Relaxed point defects in SiBe2O4 (I-42d)

Each is one defect in a periodic cell, named by the atoms that it adds and removes. Nearby atoms may have rearranged, and its site needn't be the most stable one. Unless it was free, the lattice is the bulk crystal's, which may come from another functional.

One Si vacancy (Be32O64Si15, net moment 4 μB), relaxed in r2SCAN:
111
Lattice="6.141 -6.141 6.0177 6.141 6.141 6.0177 -6.141 6.141 6.0177" pbc="T T T"
O -0.201 1.499 2.027
O 1.307 2.832 3.534
O -1.348 3.275 3.605
Be 2.35 1.538 3.748
Be 3.827 -1.523 3.782
O 1.499 0.201 3.991
Si -0.004 3.033 4.504
O 2.865 -1.736 5.097
O 3.295 1.765 5.088
O -3.27 4.409 5.093
O 2.873 4.413 5.088
Be 1.541 -0.752 5.273
Be 4.609 0.771 5.268
Be 1.537 5.378 5.271
O -0.152 1.678 5.419
O 0.203 4.379 5.433
Si -3.062 3.071 6.015
Si 3.071 3.079 6.021
O 4.408 -0.186 6.595
O 1.735 0.196 6.621
O -1.762 5.938 6.602
O 4.463 5.989 6.616
O -4.463 6.293 6.616
O 1.762 6.345 6.602
Be 6.893 -4.6 6.762
Be 5.37 -1.532 6.767
Be 0.769 1.526 6.777
Be -0.764 4.604 6.764
Be 5.389 4.6 6.762
O 4.376 -2.846 6.948
O 1.732 2.871 6.942
O -1.728 3.268 6.947
O 4.405 3.276 6.939
Si 3.077 0.004 7.532
Si -3.108 6.145 7.532
Si 3.108 6.137 7.532
O 6.342 4.642 8.044
O 6.329 -1.337 8.099
O -0.199 1.34 8.102
O 5.953 1.337 8.099
O 0.193 4.808 8.089
O -0.193 7.474 8.089
Be 4.603 -3.791 8.287
Be 7.664 -2.314 8.254
Be -1.54 2.307 8.28
Be 4.618 2.314 8.254
Be 1.526 3.83 8.263
Be 7.679 3.791 8.287
O 2.866 4.793 8.43
O -2.866 7.489 8.43
O 2.877 -1.331 8.463
O 3.279 1.346 8.454
O -3.31 4.834 8.501
O 3.31 7.448 8.501
Si 0 0 9.027
Si 6.141 0 9.031
Si 0 6.141 9.022
O 1.331 2.877 9.591
O 7.489 2.866 9.623
O -1.346 3.279 9.599
O 4.834 3.31 9.552
O 1.346 9.003 9.599
O -1.331 9.405 9.591
Be 3.83 -1.526 9.79
Be 9.975 -1.54 9.773
Be 2.307 1.54 9.773
Be 8.452 1.526 9.79
Be 3.791 4.603 9.766
Be 2.314 7.664 9.8
O 4.808 -0.193 9.964
O 1.34 0.199 9.951
O 7.474 0.193 9.964
O 4.642 5.94 10.009
O -1.337 5.953 9.954
O 1.337 6.329 9.954
Si -0.004 3.077 10.521
Si 6.145 3.108 10.522
Si 0.004 9.205 10.521
O 3.268 1.728 11.106
O 9.411 1.732 11.111
O 2.846 4.376 11.105
O 3.276 7.877 11.115
Be 1.526 -0.769 11.276
Be 4.604 0.764 11.289
Be 10.756 0.769 11.276
Be 1.532 5.37 11.286
Be 4.6 6.893 11.291
O -0.196 1.735 11.432
O 6.293 4.463 11.437
O 0.196 10.547 11.432
O 5.938 1.762 11.451
O 0.186 4.408 11.458
O -0.186 7.874 11.458
Si 3.071 3.062 12.038
Si 9.204 3.071 12.032
O 4.406 5.945 12.639
O 1.733 6.327 12.613
Be 6.905 1.537 12.782
Be 5.372 4.615 12.795
Be 0.771 7.673 12.785
O 1.736 2.865 12.956
O 7.869 2.873 12.965
O 4.409 3.27 12.96
O 1.765 8.987 12.965
Si 3.064 6.137 13.55
O 6.34 4.801 14.119
Be 4.615 2.311 14.28
Be 7.681 3.834 14.298
O 2.862 4.795 14.472
O 3.264 7.472 14.48
O 4.801 5.942 15.969
